Relaxed crystal structures

RbBi2 (Fd-3m), relaxed in r2SCAN:
{"group": "Fd-3m", "origin": 2, "cell": {"a": 9.63}, "sites": [["Rb", "8a", 0.125, 0.125, 0.125], ["Bi", "16d", 0.5, 0.5, 0.5]]}

LaOs2 (Fd-3m), relaxed in revTPSS:
{"group": "Fd-3m", "origin": 2, "cell": {"a": 7.667}, "sites": [["La", "8a", 0.125, 0.125, 0.125], ["Os", "16d", 0.5, 0.5, 0.5]]}
